Relaxed structures from a DFT study of gaseous Mg(NEtMe)(OH); name: (ethylmethylamido)(hydroxo)magnesium

They can include metastable forms and fragments. An ion may have rearranged or come apart. Learned potentials proposed many of the starting structures.

The neutral form of Mg(NEtMe)(OH) (3 C, 9 H, 1 Mg, 1 N and 1 O atoms, singlet), relaxed in ωB97X-D3(BJ):
15
pbc="F F F"
Mg 0.606 1.182 0.99
C -0.435 -1.325 1.062
C -0.459 -0.978 -0.425
N 0.079 0.349 -0.631
C 0.083 0.739 -2.02
H 0.6 -1.312 1.458
H -1.052 -0.614 1.648
H -0.834 -2.327 1.276
H -1.504 -1.061 -0.795
H 0.121 -1.747 -0.981
H 0.497 1.754 -2.143
H -0.936 0.747 -2.464
H 0.697 0.06 -2.65
O 1.118 2.022 2.459
H 1.417 2.509 3.217

The cation of Mg(NEtMe)(OH) (3 C, 9 H, 1 Mg, 1 N and 1 O atoms, charge +1, doublet), relaxed in ωB97X-D3(BJ):
15
pbc="F F F"
Mg 0.598 1.125 1.096
C -0.396 -1.258 1.072
C -0.468 -0.995 -0.429
N 0.053 0.327 -0.712
C 0.068 0.745 -2.086
H 0.648 -1.246 1.445
H -1.023 -0.547 1.648
H -0.781 -2.252 1.338
H -1.506 -1.059 -0.808
H 0.113 -1.74 -1.005
H 0.469 1.761 -2.189
H -0.955 0.702 -2.503
H 0.68 0.042 -2.682
O 1.1 1.943 2.534
H 1.4 2.453 3.28

The anion of Mg(NEtMe)(OH) (3 C, 9 H, 1 Mg, 1 N and 1 O atoms, charge -1, doublet), relaxed in ωB97X-D3(BJ):
15
pbc="F F F"
Mg -1.694 -0.718 -0.828
C 1.082 0.896 -0.994
C 0.869 0.385 0.428
N -0.322 -0.411 0.56
C -0.437 -0.924 1.897
H 0.22 1.489 -1.34
H 1.186 0.057 -1.702
H 1.989 1.521 -1.061
H 0.854 1.262 1.124
H 1.776 -0.197 0.734
H -1.348 -1.538 2.01
H 0.427 -1.57 2.192
H -0.49 -0.12 2.674
O -1.692 0.041 -2.553
H -2.421 -0.173 -3.14
